Relaxed point defects in SrGaSbO (Pnma)

Each is one defect in a periodic cell, named by the atoms that it adds and removes. Nearby atoms may have rearranged, and its site needn't be the most stable one. Unless it was free, the lattice is the bulk crystal's, which may come from another functional.

O in place of one Sr atom (Ga16O17Sb16Sr15, charge -2), loosely relaxed in r2SCAN+rVV10:
64
Lattice="0 8.4959 -6.6437 0 -8.4959 -6.6437 -13.9755 0 0" pbc="T T T"
Sb -11.827 1.068 -12.072
Sr -7.563 -1.116 -11.838
Sr -0.653 -1.114 -11.274
Sb -4.681 1.039 -11.004
Ga -11.308 -1.12 -10.592
Ga -11.34 3.187 -10.491
O -1.049 -3.261 -10.279
O -1.083 1.032 -10.297
O -12.876 -1.118 -9.563
O -12.899 3.186 -9.45
Ga -2.649 1.042 -9.276
Ga -2.6 -3.258 -9.232
Sb -9.228 3.186 -8.956
Sb -9.35 -1.318 -8.826
Sr -13.327 1.012 -8.56
Sr -13.331 5.358 -8.561
Sr -13.245 -3.234 -8.547
Sr -6.347 1.04 -8.075
Sr -6.349 5.338 -8.074
Sr -6.389 -3.218 -7.875
Sb -2.219 -1.077 -7.671
Sb -2.232 3.187 -7.663
Sb -2.136 -5.309 -7.587
O -9.766 -5.309 -7.491
Ga -9.667 0.998 -7.4
Ga -9.665 5.376 -7.401
O -5.557 -5.31 -7.261
O -5.808 3.19 -7.06
O -5.805 -1.01 -6.965
O -5.803 7.387 -6.966
Ga -9.691 -7.204 -6.9
Ga -9.686 -3.415 -6.902
O -8.096 1.039 -6.365
O -8.096 5.338 -6.362
O -8.082 -7.56 -6.195
O -8.078 -3.058 -6.195
Ga -4.28 3.19 -5.96
Ga -4.309 -5.307 -5.944
Ga -4.253 -1.031 -5.933
Ga -4.249 7.407 -5.936
Sb -11.696 1.05 -5.635
Sb -11.692 5.325 -5.63
Sb -11.83 -3.192 -5.43
Sr -7.585 3.188 -5.446
Sr -7.565 -1.003 -5.193
Sr -0.468 3.185 -4.691
Sr -0.643 -5.31 -4.59
Sr -0.656 -1.01 -4.63
Sb -4.678 -3.158 -4.354
Sb -4.644 1.086 -4.312
Sb -4.646 5.293 -4.314
Ga -11.156 3.187 -4.09
Ga -11.312 -1.002 -3.947
O -1.087 -3.156 -3.654
O -1.053 1.136 -3.634
O -12.88 -1.007 -2.918
O -12.629 3.186 -2.933
Sb -8.89 3.184 -2.682
Ga -2.651 -3.165 -2.632
Ga -2.603 1.137 -2.586
Sb -9.346 -0.803 -2.181
Sr -13.247 1.11 -1.904
Sr -6.395 1.098 -1.229
Sb -2.225 -1.044 -1.033

O in place of one Sr atom (Ga16O17Sb16Sr15, charge -4), relaxed in r2SCAN+rVV10:
64
Lattice="0 8.4959 -6.6437 0 -8.4959 -6.6437 -13.9755 0 0" pbc="T T T"
Sb -11.931 1.078 -12.337
Sr -7.641 -1.171 -11.971
Sr -0.665 -1.069 -11.38
Sb -4.735 1.051 -11.069
Ga -11.337 -1.041 -10.808
Ga -11.442 3.164 -10.519
O -1.113 -3.204 -10.368
O -1.14 1.036 -10.356
O -12.879 -1.084 -9.719
O -13.112 3.188 -9.586
Sb -8.9 3.173 -9.402
Ga -2.706 1.056 -9.345
Ga -2.619 -3.177 -9.248
O -6.865 3.244 -9.17
Sb -9.363 -1.064 -9.034
Sb -9.335 -5.313 -8.891
Sr -13.269 -3.193 -8.701
Sr -13.314 1.028 -8.659
Sr -13.361 5.327 -8.644
Sr -6.212 1.264 -8.024
Sr -6.125 5.129 -7.969
Sr -6.507 -3.189 -7.887
Sb -2.191 -5.299 -7.681
Sb -2.221 -1.005 -7.709
Sb -2.352 3.193 -7.691
Ga -9.627 1.241 -7.615
Ga -9.574 5.131 -7.623
Ga -9.815 -7.488 -7.337
O -5.669 -5.29 -7.278
Ga -9.807 -3.13 -7.336
O -5.823 -1.008 -7.008
O -5.82 7.434 -7.001
O -5.801 3.16 -6.597
O -8.293 -7.721 -6.365
O -8.285 -2.877 -6.369
O -8.143 1.138 -6.444
O -8.099 5.243 -6.448
Ga -4.369 -5.286 -6.001
Ga -4.273 -1.049 -5.984
Ga -4.272 7.457 -5.977
Sb -11.918 -3.236 -5.688
Sb -11.66 1.064 -5.707
Ga -4.219 3.175 -5.686
Sb -11.631 5.267 -5.738
Sr -7.641 -0.93 -5.32
Sr -7.764 3.188 -5.291
Sr -0.721 -5.317 -4.712
Sr -0.665 -1.061 -4.739
Sr -0.605 3.178 -4.746
Sb -4.748 -3.136 -4.426
Sb -4.674 5.384 -4.258
Sb -4.66 0.995 -4.232
Ga -11.341 -1.129 -4.143
Ga -11.262 3.177 -4.093
O -1.158 -3.17 -3.726
O -1.104 1.07 -3.71
O -12.888 -1.076 -3.062
O -12.833 3.19 -3.065
Ga -2.717 -3.173 -2.711
Ga -2.602 1.054 -2.58
Sb -9.355 -1.058 -2.387
Sr -13.241 1.055 -2.072
Sr -6.514 1.106 -1.237
Sb -2.225 -1.124 -1.056

O in place of one Sr atom (Ga16O17Sb16Sr15, charge -1, atomic moments summing to 0.5 μB), loosely relaxed in r2SCAN+rVV10:
64
Lattice="0 8.4959 -6.6437 0 -8.4959 -6.6437 -13.9755 0 0" pbc="T T T"
Sb -11.839 1.068 -12.066
Sr -7.534 -1.103 -11.837
Sr -0.673 -1.109 -11.275
Sb -4.674 1.042 -11.01
Ga -11.316 -1.117 -10.584
Ga -11.341 3.185 -10.482
O -1.073 -3.246 -10.276
O -1.09 1.034 -10.3
O -12.881 -1.116 -9.562
O -12.898 3.185 -9.45
Ga -2.656 1.043 -9.28
Ga -2.621 -3.254 -9.223
Sb -9.189 3.186 -8.98
Sb -9.333 -1.354 -8.846
Sr -13.355 1.015 -8.557
Sr -13.358 5.354 -8.555
Sr -13.281 -3.231 -8.548
Sr -6.302 1.037 -8.076
Sr -6.305 5.337 -8.075
Sr -6.334 -3.208 -7.85
Sb -2.221 -1.07 -7.669
Sb -2.229 3.187 -7.676
Sb -2.137 -5.308 -7.587
O -9.783 -5.31 -7.51
Ga -9.63 1.012 -7.373
Ga -9.628 5.363 -7.372
O -5.55 -5.311 -7.257
O -5.765 3.187 -7.077
O -5.788 -1.009 -6.956
O -5.788 7.384 -6.959
Ga -9.698 -7.227 -6.879
Ga -9.697 -3.396 -6.859
O -8.067 1.045 -6.347
O -8.066 5.325 -6.341
O -8.073 -7.56 -6.217
O -8.068 -3.06 -6.212
Ga -4.247 3.188 -5.961
Ga -4.298 -5.31 -5.939
Ga -4.236 -1.028 -5.921
Ga -4.234 7.402 -5.925
Sb -11.699 1.018 -5.653
Sb -11.704 5.354 -5.657
Sb -11.843 -3.191 -5.423
Sr -7.49 3.183 -5.45
Sr -7.534 -1.018 -5.191
Sr -0.552 3.187 -4.687
Sr -0.655 -5.311 -4.592
Sr -0.674 -1.015 -4.628
Sb -4.678 -3.164 -4.36
Sb -4.652 1.098 -4.312
Sb -4.652 5.28 -4.315
Ga -11.252 3.189 -4.158
Ga -11.316 -1.011 -3.932
O -1.091 -3.16 -3.658
O -1.073 1.123 -3.632
O -12.686 3.187 -2.97
O -12.883 -1.008 -2.913
Sb -9.006 3.242 -2.695
Ga -2.657 -3.167 -2.637
Ga -2.621 1.133 -2.576
Sb -9.329 -0.777 -2.201
Sr -13.281 1.109 -1.903
Sr -6.341 1.087 -1.208
Sb -2.226 -1.052 -1.029

O in place of one Sr atom (Ga16O17Sb16Sr15, charge -3, atomic moments summing to 0.5 μB), relaxed in r2SCAN+rVV10:
64
Lattice="0 8.4959 -6.6437 0 -8.4959 -6.6437 -13.9755 0 0" pbc="T T T"
Sb -11.855 1.027 -12.384
Sr -7.583 -1.166 -11.948
Sr -0.672 -1.042 -11.362
Sb -4.685 1.023 -11.095
Ga -11.335 -0.999 -10.712
O -1.121 -3.179 -10.364
O -1.089 1.094 -10.353
O -12.888 -1.027 -9.657
O -12.81 3.186 -9.669
Ga -2.671 1.067 -9.357
Ga -2.633 -3.183 -9.25
O -7.398 3.191 -9.133
Sb -9.307 -1.044 -9.02
Sb -9.37 3.188 -9.038
Sb -9.285 -5.309 -8.92
Sr -13.291 -3.179 -8.699
Sr -13.303 1.087 -8.637
Sr -13.305 5.284 -8.637
Sr -6.35 1.237 -8.132
Sr -6.349 5.14 -8.129
Sr -6.44 -3.202 -7.884
Sb -2.167 -5.308 -7.684
Sb -2.216 -1.008 -7.717
Sb -2.268 3.185 -7.71
Ga -9.727 -7.481 -7.356
Ga -9.725 -3.134 -7.357
Ga -9.731 1.079 -7.413
Ga -9.726 5.297 -7.416
O -5.616 -5.306 -7.295
O -5.826 -0.97 -7.043
O -5.827 7.349 -7.045
O -5.758 3.188 -6.821
O -8.227 -7.716 -6.358
O -8.225 -2.898 -6.359
O -8.159 1.139 -6.392
O -8.157 5.241 -6.391
Ga -4.326 -5.307 -6.009
Ga -4.279 -1.01 -6.015
Ga -4.28 7.383 -6.017
Ga -4.218 3.187 -5.82
Sb -11.861 -3.151 -5.74
Sb -11.735 1.037 -5.62
Sb -11.726 5.338 -5.626
Sr -7.585 -0.951 -5.305
Sr -7.627 3.19 -5.29
Sr -0.614 -5.311 -4.743
Sr -0.671 -1.082 -4.718
Sr -0.651 3.184 -4.718
Sb -4.687 -3.144 -4.448
Sb -4.673 1.039 -4.29
Sb -4.678 5.333 -4.291
Ga -11.343 -5.308 -4.232
Ga -11.334 -1.125 -4.068
Ga -11.271 3.188 -4.065
O -1.091 -3.219 -3.711
O -1.118 1.053 -3.715
O -12.849 3.186 -3.052
O -12.887 -1.1 -3.013
Ga -2.672 -3.191 -2.714
Ga -2.631 1.058 -2.601
Sb -9.308 -1.074 -2.372
Sr -13.287 1.053 -2.053
Sr -6.442 1.085 -1.238
Sb -2.214 -1.118 -1.073

O in place of one Ga atom (Ga15O17Sb16Sr16, charge +1), loosely relaxed in r2SCAN+rVV10:
64
Lattice="0 8.4959 -6.6437 0 -8.4959 -6.6437 -13.9755 0 0" pbc="T T T"
Sb -11.71 1.064 -12.306
Sr -7.677 -1.096 -11.977
Sr -0.666 -1.043 -11.247
Sb -4.659 1.063 -10.92
Ga -11.289 -1.141 -10.807
O -1.106 -3.188 -10.249
O -0.994 1.063 -10.185
O -12.763 -1.123 -9.661
O -12.763 3.252 -9.662
Ga -2.666 -3.194 -9.217
Ga -2.584 1.061 -9.205
Sb -9.356 -0.769 -8.993
Sb -9.354 2.895 -8.993
Sb -9.233 -5.147 -8.862
Sr -13.213 -3.273 -8.682
Sr -13.212 5.401 -8.684
Sr -12.952 1.065 -8.642
O -10.279 1.063 -8.614
Sr -6.489 1.064 -8.056
Sr -6.241 -3.144 -7.908
Sr -6.245 5.271 -7.91
Sb -2.279 -5.317 -7.633
Sb -2.282 -1.068 -7.634
Sb -2.28 3.19 -7.633
Ga -9.643 -7.435 -7.33
Ga -9.692 -2.993 -7.283
Ga -9.694 5.118 -7.28
O -5.86 -5.292 -6.935
O -5.938 -0.946 -6.935
O -5.939 3.076 -6.936
O -5.858 7.416 -6.936
O -8.097 -7.435 -6.3
O -8.117 -3.083 -6.295
O -8.119 5.211 -6.293
O -8.737 1.065 -5.954
Ga -4.311 -5.312 -5.882
Ga -4.351 -1.008 -5.93
Ga -4.352 3.135 -5.93
Ga -4.308 7.437 -5.883
Sb -10.768 1.065 -5.695
Sb -11.742 -3.062 -5.636
Sb -11.749 5.189 -5.634
Sr -7.681 -5.274 -5.335
Sr -7.675 -1.016 -5.194
Sr -7.675 3.144 -5.193
Sr -0.758 -1.085 -4.667
Sr -0.755 3.213 -4.667
Sr -0.665 -5.325 -4.604
Sb -4.712 -3.163 -4.324
Sb -4.753 1.063 -4.303
Sb -4.711 5.29 -4.324
Ga -11.287 -5.227 -4.163
Ga -11.196 -0.987 -4.009
Ga -11.192 3.117 -4.007
O -1.201 1.064 -3.692
O -1.107 -3.182 -3.605
O -12.836 -0.921 -3.126
O -12.832 3.05 -3.125
Ga -2.668 -3.179 -2.573
Ga -2.714 1.062 -2.59
Sb -9.237 -1.229 -2.222
Sr -13.414 1.065 -1.964
Sr -6.267 1.062 -1.29
Sb -2.279 -1.057 -0.991

O in place of one Ga atom (Ga15O17Sb16Sr16, charge +3), loosely relaxed in r2SCAN+rVV10:
64
Lattice="0 8.4959 -6.6437 0 -8.4959 -6.6437 -13.9755 0 0" pbc="T T T"
Sb -11.78 1.066 -12.289
Sr -7.629 -1.038 -11.924
Sr -0.745 -1.057 -11.292
Sb -4.732 1.066 -10.937
Ga -11.361 -0.995 -10.652
Ga -11.365 3.125 -10.651
O -1.132 -3.2 -10.278
O -1.117 1.061 -10.268
O -12.888 -1.075 -9.6
O -12.89 3.196 -9.596
Ga -2.686 -3.201 -9.235
Ga -2.687 1.062 -9.245
Sb -9.251 -5.22 -8.94
Sb -9.452 -0.754 -8.78
Sb -9.449 2.882 -8.782
Sr -13.288 -3.281 -8.706
Sr -13.296 5.397 -8.701
Sr -13.334 1.06 -8.583
Sr -6.187 -3.206 -7.925
O -10.436 1.067 -7.917
Sr -6.459 1.064 -7.947
Sr -6.184 5.335 -7.926
Sb -2.279 -5.326 -7.671
Sb -2.269 -1.058 -7.687
Sb -2.269 3.182 -7.683
Ga -9.699 -7.429 -7.307
Ga -9.678 -3.088 -7.265
Ga -9.676 5.224 -7.269
O -5.878 -1.016 -6.974
O -5.881 3.144 -6.975
O -5.87 -5.339 -6.938
O -5.871 7.47 -6.939
O -8.141 -7.429 -6.315
O -8.095 -3.174 -6.318
O -8.094 5.306 -6.32
Ga -4.295 -1.03 -5.96
Ga -4.298 3.158 -5.962
Ga -4.302 -5.343 -5.915
O -8.384 1.065 -5.915
Ga -4.303 7.473 -5.917
Sb -10.343 1.066 -5.766
Sb -11.723 -3.282 -5.649
Sb -11.712 5.411 -5.646
Sr -7.625 -5.324 -5.277
Sr -7.484 -1.15 -5.177
Sr -7.484 3.281 -5.178
Sr -0.816 -1.09 -4.682
Sr -0.817 3.208 -4.681
Sr -0.745 -5.316 -4.647
Sb -4.703 -3.187 -4.359
Sb -4.705 1.068 -4.352
Sb -4.699 5.315 -4.36
Ga -11.172 -1.238 -4.119
Ga -11.169 3.355 -4.124
O -1.143 1.059 -3.699
O -1.135 -3.176 -3.634
O -12.775 -0.935 -3.267
O -12.771 3.049 -3.272
Ga -2.69 -3.174 -2.593
Ga -2.683 1.061 -2.631
Sb -9.246 -1.143 -2.302
Sr -13.33 1.059 -2.053
Sr -6.301 1.065 -1.347
Sb -2.276 -1.05 -1.037

O in place of one Ga atom (Ga15O17Sb16Sr16, charge -1), loosely relaxed in r2SCAN+rVV10:
64
Lattice="0 8.4959 -6.6437 0 -8.4959 -6.6437 -13.9755 0 0" pbc="T T T"
Sb -11.751 1.055 -12.285
Sr -7.763 -1.119 -11.917
Sr -0.63 -1.081 -11.344
Sb -4.728 1.025 -10.979
Ga -11.273 -1.052 -10.632
Ga -11.294 3.11 -10.619
O -1.107 -3.201 -10.319
O -1.116 1.054 -10.336
O -12.87 -1.085 -9.636
O -12.858 3.188 -9.599
Ga -2.665 -3.199 -9.289
Ga -2.664 1.053 -9.287
Sb -9.299 -5.237 -8.941
Sb -9.365 -0.718 -8.82
Sb -9.394 2.768 -8.739
Sr -13.131 5.417 -8.736
Sr -13.303 -3.193 -8.607
Sr -13.317 1.038 -8.623
Sr -6.384 -3.28 -8.06
Sr -6.335 0.919 -7.919
Sr -6.341 5.273 -7.935
Sb -2.28 -5.335 -7.692
Sb -2.213 -1.08 -7.695
Sb -2.284 3.138 -7.652
Ga -9.702 -7.393 -7.354
Ga -9.657 -3.046 -7.387
Ga -9.693 5.217 -7.411
O -5.897 -5.361 -6.958
O -5.733 -1.261 -7.033
O -5.901 3.145 -6.995
O -5.906 7.418 -6.95
O -10.163 2.491 -6.848
O -8.167 -7.437 -6.279
O -8.114 -3.232 -6.342
O -8.166 5.271 -6.341
O -7.82 0.83 -6.202
Ga -4.241 -1.164 -5.952
Ga -4.32 -5.373 -5.947
Ga -4.38 3.123 -5.941
Ga -4.333 7.421 -5.943
Sb -11.411 1.21 -5.808
Sb -11.619 -3.207 -5.57
Sb -11.734 5.357 -5.641
Sr -7.929 2.965 -5.45
Sr -7.672 -5.327 -5.278
Sr -7.514 -1.152 -5.244
Sr -0.65 -5.299 -4.658
Sr -0.656 -1.065 -4.72
Sr -0.622 3.215 -4.723
Sb -4.726 0.981 -4.363
Sb -4.704 5.283 -4.374
Sb -4.645 -3.262 -4.309
Ga -11.118 -0.982 -4.155
Ga -11.324 3.227 -4.023
O -1.095 1.073 -3.737
O -1.058 -3.153 -3.636
O -12.734 -0.885 -3.198
O -12.876 3.173 -2.983
Ga -2.659 1.051 -2.704
Ga -2.607 -3.215 -2.58
Sb -9.248 -1.062 -2.281
Sr -13.355 1.082 -1.982
Sr -6.391 1.019 -1.35
Sb -2.276 -1.053 -1.047

O in place of one Ga atom (Ga15O17Sb16Sr16, charge -3), loosely relaxed in r2SCAN+rVV10:
64
Lattice="0 8.4959 -6.6437 0 -8.4959 -6.6437 -13.9755 0 0" pbc="T T T"
Sb -11.672 1.062 -12.255
Sr -7.639 -1.102 -11.954
Sr -0.567 -1.032 -11.347
Sb -4.614 1.063 -11.053
Ga -11.207 3.219 -10.653
Ga -11.208 -1.089 -10.648
O -1.132 -3.097 -10.315
O -0.99 1.07 -10.279
O -12.792 -1.092 -9.634
O -12.789 3.229 -9.634
Ga -2.687 -3.147 -9.266
Ga -2.577 1.065 -9.289
Sb -9.322 -5.327 -8.951
Sb -9.212 -0.93 -8.935
Sb -9.223 3.05 -8.935
Sr -13.069 1.069 -8.645
Sr -13.394 -3.122 -8.545
Sr -13.395 5.258 -8.543
Sr -6.475 -3.231 -8.125
Sr -6.296 1.058 -8.066
Sr -6.475 5.349 -8.126
Sb -2.21 -5.308 -7.707
Sb -2.277 -1.036 -7.667
Sb -2.287 3.165 -7.67
Ga -9.704 -3.138 -7.46
Ga -9.704 5.255 -7.457
Ga -9.664 -7.44 -7.352
O -5.847 -1.185 -7.205
O -5.853 3.303 -7.197
O -5.853 -5.306 -7.031
O -5.85 7.423 -7.034
O -8.18 -3.221 -6.373
O -8.178 5.34 -6.372
O -8.098 -7.439 -6.32
Ga -4.28 -5.286 -6.013
Ga -4.43 -1.07 -6.025
Ga -4.431 3.192 -6.021
Ga -4.278 7.409 -6.015
O -6.816 1.054 -5.774
O -9.585 1.067 -5.676
Sb -11.702 -3.155 -5.617
Sr -8.093 -0.874 -5.561
Sr -8.076 2.995 -5.559
Sb -11.708 5.288 -5.618
Sb -11.53 1.066 -5.511
Sr -7.644 -5.277 -5.31
Sr -0.563 -5.326 -4.705
Sr -0.732 -1.141 -4.651
Sr -0.728 3.276 -4.651
Sb -5.052 1.061 -4.512
Sb -4.701 -3.189 -4.391
Sb -4.7 5.314 -4.392
Ga -11.433 -1.066 -3.919
Ga -11.431 3.198 -3.915
O -1.044 1.068 -3.792
O -1.132 -3.265 -3.669
O -12.988 -1.126 -2.896
Ga -2.729 1.071 -2.865
O -12.986 3.258 -2.892
Ga -2.689 -3.216 -2.622
Sb -9.33 -1.055 -2.308
Sr -13.402 1.067 -1.976
Sr -6.313 1.059 -1.393
Sb -2.212 -1.054 -1.065

O in place of one Ga atom (Ga15O17Sb16Sr16, charge -5), loosely relaxed in r2SCAN+rVV10:
64
Lattice="0 8.4959 -6.6437 0 -8.4959 -6.6437 -13.9755 0 0" pbc="T T T"
Sb -11.775 1.035 -12.287
Sr -7.769 -1.132 -12.087
Sr -0.571 -1.013 -11.371
Sb -4.633 1.074 -11.114
Ga -11.253 -1.17 -10.782
O -1.183 -3.133 -10.399
O -0.955 1.08 -10.261
O -12.804 -1.118 -9.696
O -12.707 3.283 -9.682
Ga -2.722 -3.132 -9.338
Ga -2.558 1.087 -9.315
Sb -9.251 -1.053 -9.071
Sb -9.417 -5.254 -8.885
Sr -12.788 1.087 -8.726
Sr -13.42 -3.131 -8.634
Sb -9.273 2.501 -8.61
Sr -13.363 5.275 -8.608
Sr -6.248 1.138 -8.131
Sr -6.5 5.219 -8.062
Sr -6.556 -3.065 -7.927
Sb -2.189 3.246 -7.76
Sb -2.319 -5.239 -7.681
Sb -2.406 -1.041 -7.685
Ga -9.825 -3.093 -7.395
Ga -9.695 4.913 -7.39
O -6.049 -5.298 -7.087
O -5.945 7.402 -7.141
O -5.705 3.208 -7.036
O -6.043 -0.922 -6.908
O -8.205 1.538 -6.946
O -8.263 -7.491 -6.401
O -8.307 -3.099 -6.286
O -8.163 5.183 -6.308
Ga -4.477 -5.298 -6.098
Ga -4.403 7.443 -6.104
Ga -4.189 3.263 -5.981
Ga -4.489 -0.976 -5.889
Sb -11.924 -3.078 -5.747
Sb -11.775 5.183 -5.672
Sr -8.272 -0.511 -5.572
Sb -11.633 1.025 -5.55
Sr -7.92 -5.325 -5.376
Sr -7.584 2.982 -5.19
Sr -0.455 -5.322 -4.722
Sr -0.612 -1.019 -4.72
Sr -0.635 3.177 -4.688
Sb -4.8 -3.202 -4.409
Sb -4.764 5.359 -4.388
Sb -4.475 1.19 -4.344
Ga -11.051 -5.128 -4.019
Ga -11.406 -1.116 -3.999
Ga -11.385 3.157 -3.999
O -7.582 0.981 -3.931
O -1.12 -3.202 -3.793
O -0.963 1.072 -3.623
O -12.949 -1.14 -2.916
O -12.944 3.274 -2.925
Ga -2.684 -3.203 -2.783
Ga -2.526 1.09 -2.613
Sb -9.401 -1.389 -2.283
Sr -13.119 1.064 -2.05
Sr -6.691 1.023 -1.767
Sb -2.284 -1.11 -1.087
Ga -9.808 0.929 -0.822

O in place of one Ga atom (Ga15O17Sb16Sr16, charge +2, atomic moments summing to 0.4 μB), loosely relaxed in r2SCAN+rVV10:
64
Lattice="0 8.4959 -6.6437 0 -8.4959 -6.6437 -13.9755 0 0" pbc="T T T"
Sb -11.763 1.064 -12.301
Sr -7.66 -1.052 -11.92
Sr -0.709 -1.053 -11.291
Sb -4.722 1.065 -10.924
Ga -11.334 -1.026 -10.675
Ga -11.333 3.153 -10.672
O -1.116 -3.193 -10.27
O -1.091 1.064 -10.267
O -12.865 -1.086 -9.617
O -12.864 3.212 -9.614
Ga -2.67 -3.191 -9.227
Ga -2.66 1.064 -9.25
Sb -9.269 -5.227 -8.914
Sb -9.434 -0.777 -8.812
Sb -9.429 2.908 -8.817
Sr -13.249 -3.278 -8.709
Sr -13.25 5.403 -8.707
Sr -13.246 1.062 -8.605
Sr -6.517 1.063 -7.967
Sr -6.232 -3.188 -7.933
O -10.479 1.058 -7.876
Sr -6.234 5.315 -7.934
Sb -2.29 -5.324 -7.664
Sb -2.272 -1.051 -7.675
Sb -2.275 3.181 -7.677
Ga -9.689 -7.432 -7.324
Ga -9.668 -3.075 -7.305
Ga -9.664 5.203 -7.307
O -5.893 -1.001 -6.966
O -5.895 3.129 -6.967
O -5.878 -5.327 -6.938
O -5.877 7.453 -6.938
O -8.137 -7.433 -6.309
O -8.103 -3.161 -6.307
O -8.102 5.29 -6.306
Ga -4.308 -1.022 -5.958
Ga -4.31 3.153 -5.959
Ga -4.318 -5.342 -5.906
O -8.421 1.059 -5.86
Ga -4.317 7.468 -5.906
Sb -10.393 1.06 -5.761
Sb -11.724 -3.255 -5.664
Sb -11.72 5.379 -5.664
Sr -7.661 -5.316 -5.278
Sr -7.526 -1.136 -5.166
Sr -7.53 3.26 -5.168
Sr -0.801 -1.09 -4.684
Sr -0.797 3.216 -4.684
Sr -0.706 -5.317 -4.647
Sb -4.69 -3.18 -4.354
Sb -4.689 5.307 -4.353
Sb -4.709 1.068 -4.337
Ga -11.166 -1.194 -4.134
Ga -11.162 3.316 -4.134
O -1.146 1.064 -3.702
O -1.115 -3.178 -3.628
O -12.777 -0.929 -3.263
O -12.773 3.053 -3.263
Ga -2.67 -3.178 -2.587
Ga -2.682 1.065 -2.628
Sb -9.271 -1.141 -2.27
Sr -13.324 1.062 -2.054
Sr -6.314 1.062 -1.337
Sb -2.292 -1.045 -1.023

O in place of one Ga atom (Ga15O17Sb16Sr16, charge -2, atomic moments summing to 0.5 μB), loosely relaxed in r2SCAN+rVV10:
64
Lattice="0 8.4959 -6.6437 0 -8.4959 -6.6437 -13.9755 0 0" pbc="T T T"
Sb -11.687 1.065 -12.268
Sr -7.704 -1.086 -11.961
Sr -0.567 -1.035 -11.352
Sb -4.659 1.062 -10.995
Ga -11.209 -1.103 -10.675
Ga -11.209 3.232 -10.677
O -1.138 -3.131 -10.35
O -0.997 1.066 -10.283
O -12.795 -1.114 -9.659
O -12.793 3.244 -9.659
Ga -2.701 -3.139 -9.322
Ga -2.578 1.064 -9.289
Sb -9.341 -5.304 -8.95
Sb -9.242 -0.921 -8.933
Sb -9.247 3.051 -8.934
Sr -13.017 1.065 -8.688
Sr -13.361 -3.163 -8.602
Sr -13.361 5.291 -8.599
Sr -6.474 -3.207 -8.087
Sr -6.476 5.331 -8.089
Sr -6.404 1.062 -7.957
Sb -2.264 -5.262 -7.694
Sb -2.272 -1.062 -7.696
Sb -2.275 3.19 -7.698
Ga -9.704 -3.115 -7.464
Ga -9.705 5.241 -7.459
Ga -9.705 -7.434 -7.382
O -5.897 -1.135 -7.114
O -5.897 3.26 -7.114
O -5.896 -5.323 -7.031
O -5.894 7.447 -7.035
O -8.189 -3.204 -6.361
O -8.188 5.329 -6.36
O -8.146 -7.434 -6.338
Ga -4.348 -5.313 -5.985
Ga -4.387 -1.102 -6.041
Ga -4.389 3.228 -6.04
Ga -4.348 7.436 -5.987
Sb -11.713 -3.166 -5.653
O -9.441 1.062 -5.745
Sb -11.395 1.063 -5.609
Sb -11.718 5.291 -5.649
Sr -8.023 -0.914 -5.476
Sr -8.021 3.038 -5.478
O -6.695 1.062 -5.421
Sr -7.707 -5.285 -5.316
Sr -0.565 -5.33 -4.709
Sr -0.73 -1.122 -4.684
Sr -0.73 3.249 -4.683
Sb -4.829 1.062 -4.538
Sb -4.737 -3.187 -4.4
Sb -4.737 5.311 -4.399
Ga -11.395 -1.059 -3.991
Ga -11.396 3.184 -3.99
O -1.137 -3.236 -3.704
O -1.124 1.063 -3.745
O -12.964 -1.084 -2.978
O -12.965 3.211 -2.976
Ga -2.701 -3.228 -2.678
Ga -2.651 1.064 -2.63
Sb -9.341 -1.068 -2.306
Sr -13.335 1.063 -1.996
Sr -6.398 1.062 -1.423
Sb -2.265 -1.107 -1.05

O in place of one Ga atom (Ga15O17Sb16Sr16, charge -4, atomic moments summing to 0.5 μB), loosely relaxed in r2SCAN+rVV10:
64
Lattice="0 8.4959 -6.6437 0 -8.4959 -6.6437 -13.9755 0 0" pbc="T T T"
Sb -11.791 0.984 -12.291
Sr -7.738 -1.079 -12.07
Sr -0.589 -1.076 -11.371
Sb -4.667 1.084 -11.13
Ga -11.267 -1.195 -10.739
Ga -11.165 3.133 -10.647
O -1.157 -3.175 -10.368
O -1.019 1.026 -10.291
O -12.828 -1.151 -9.671
O -12.779 3.175 -9.658
Ga -2.711 -3.148 -9.331
Ga -2.611 1.058 -9.325
Sb -9.27 -0.957 -9.05
Sb -9.412 -5.234 -8.902
Sr -13.03 1.013 -8.662
Sb -9.134 2.633 -8.692
Sr -13.388 -3.187 -8.6
Sr -13.331 5.245 -8.631
Sr -6.204 1.175 -8.126
Sr -6.468 5.268 -8.049
Sr -6.521 -3.025 -7.943
Sb -2.197 3.217 -7.764
Sb -2.305 -5.261 -7.692
Sb -2.392 -1.052 -7.683
Ga -9.793 -3.07 -7.402
Ga -9.691 4.992 -7.367
O -6.031 -5.27 -7.103
O -5.934 7.448 -7.14
O -8.242 1.611 -7.03
O -5.714 3.242 -7.024
O -6.032 -0.883 -6.915
O -8.249 -7.446 -6.386
O -8.27 -3.064 -6.302
O -8.155 5.237 -6.303
Ga -4.46 -5.288 -6.108
Ga -4.39 7.461 -6.106
Ga -4.193 3.275 -5.971
Ga -4.483 -0.966 -5.884
Sb -11.779 5.176 -5.658
Sb -11.806 -3.188 -5.636
Sr -8.264 -0.474 -5.604
Sb -11.64 1.002 -5.558
Sr -7.859 -5.283 -5.397
Sr -7.597 3.023 -5.209
Sr -0.54 -5.358 -4.718
Sr -0.596 -1.044 -4.715
Sr -0.629 3.16 -4.695
Sb -4.783 -3.197 -4.413
Sb -4.751 5.379 -4.391
Sb -4.478 1.193 -4.347
Ga -11.39 -1.107 -3.991
O -7.62 1.019 -3.955
Ga -11.38 3.119 -4.007
O -1.103 -3.22 -3.786
O -0.977 1.049 -3.651
O -12.929 -1.142 -2.911
O -12.93 3.232 -2.929
Ga -2.667 -3.212 -2.772
Ga -2.539 1.074 -2.635
Sb -9.379 -1.335 -2.296
Sr -13.181 1.045 -2.027
Sr -6.688 1.053 -1.783
Sb -2.278 -1.11 -1.097
Ga -9.787 0.969 -0.805
